Relaxed crystal structures

Sn2AsP (R3m), relaxed in rev-vdW-DF2:
{"group": "R3m", "cell": {"a": 4.023, "c": 23.91}, "sites": [["Sn", "3a", 0, 0, 0], ["Sn", "3a", 0, 0, 0.1204], ["As", "3a", 0, 0, 0.8397], ["P", "3a", 0, 0, 0.619]]}

In3SnPSe3 (P3m1), relaxed in rev-vdW-DF2:
{"group": "P3m1", "cell": {"a": 4.021, "c": 16.619}, "sites": [["Se", "1b", "1/3", "2/3", 0], ["In", "1a", 0, 0, 0.0784], ["In", "1a", 0, 0, 0.2471], ["Se", "1b", "1/3", "2/3", 0.3258], ["Se", "1c", "2/3", "1/3", 0.5076], ["In", "1b", "1/3", "2/3", 0.5859], ["Sn", "1b", "1/3", "2/3", 0.7568], ["P", "1c", "2/3", "1/3", 0.8253]]}

CsSnP (P63mc), relaxed in rev-vdW-DF2:
{"group": "P6_3mc", "cell": {"a": 4.11, "c": 13.723}, "sites": [["Cs", "2b", "1/3", "2/3", 0], ["P", "2b", "1/3", "2/3", 0.6799], ["Sn", "2a", 0, 0, 0.2709]]}

CsNaSn2P2 (P-3m1), relaxed in optB88-vdW:
{"group": "P-3m1", "cell": {"a": 4.027, "c": 12.663}, "sites": [["Na", "1a", 0, 0, 0], ["Cs", "1b", 0, 0, 0.5], ["P", "2d", "1/3", "2/3", 0.1544], ["Sn", "2d", "1/3", "2/3", 0.7442]]}

RbNaSn2P2 (P-3m1), relaxed in rev-vdW-DF2:
{"group": "P-3m1", "cell": {"a": 3.976, "c": 12.444}, "sites": [["Na", "1a", 0, 0, 0], ["Rb", "1b", 0, 0, 0.5], ["P", "2d", "1/3", "2/3", 0.1587], ["Sn", "2d", "1/3", "2/3", 0.7375]]}

RbLiSn2P2 (P-3m1), relaxed in optB88-vdW:
{"group": "P-3m1", "cell": {"a": 3.95, "c": 11.932}, "sites": [["Li", "1a", 0, 0, 0], ["Rb", "1b", 0, 0, 0.5], ["P", "2d", "1/3", "2/3", 0.1388], ["Sn", "2d", "1/3", "2/3", 0.7498]]}

RbNaSn2P2 (P-6m2), relaxed in optB88-vdW:
{"group": "P-6m2", "cell": {"a": 3.98, "c": 12.639}, "sites": [["Na", "1a", 0, 0, 0], ["Rb", "1b", 0, 0, 0.5], ["P", "2h", "1/3", "2/3", 0.163], ["Sn", "2i", "2/3", "1/3", 0.2659]]}

In3SnPS3 (P3m1), relaxed in rev-vdW-DF2:
{"group": "P3m1", "cell": {"a": 3.929, "c": 16.188}, "sites": [["S", "1b", "1/3", "2/3", 0], ["In", "1a", 0, 0, 0.0729], ["In", "1a", 0, 0, 0.2465], ["S", "1b", "1/3", "2/3", 0.3182], ["S", "1a", 0, 0, 0.4981], ["In", "1c", "2/3", "1/3", 0.5692], ["P", "1c", "2/3", "1/3", 0.7243], ["Sn", "1a", 0, 0, 0.8054]]}

K2SnP2 (Ibam), relaxed in optB88-vdW:
{"group": "Ibam", "cell": {"a": 7.106, "b": 13.047, "c": 6.75}, "sites": [["Sn", "4a", 0, 0, 0.25], ["P", "8j", 0.1906, 0.1054, 0], ["K", "8j", 0.1519, 0.3542, 0]]}

CsSnP (P3m1), relaxed in optB88-vdW:
{"group": "P3m1", "cell": {"a": 4.144, "c": 6.869}, "sites": [["Cs", "1a", 0, 0, 0], ["P", "1b", "1/3", "2/3", 0.359], ["Sn", "1c", "2/3", "1/3", 0.5408]]}

CsKSn2P2 (P63/mmc), relaxed in rev-vdW-DF2:
{"group": "P6_3/mmc", "cell": {"a": 4.054, "c": 26.256}, "sites": [["K", "2a", 0, 0, 0], ["Cs", "2c", "1/3", "2/3", 0.25], ["P", "4f", "1/3", "2/3", 0.0865], ["Sn", "4f", "1/3", "2/3", 0.6342]]}
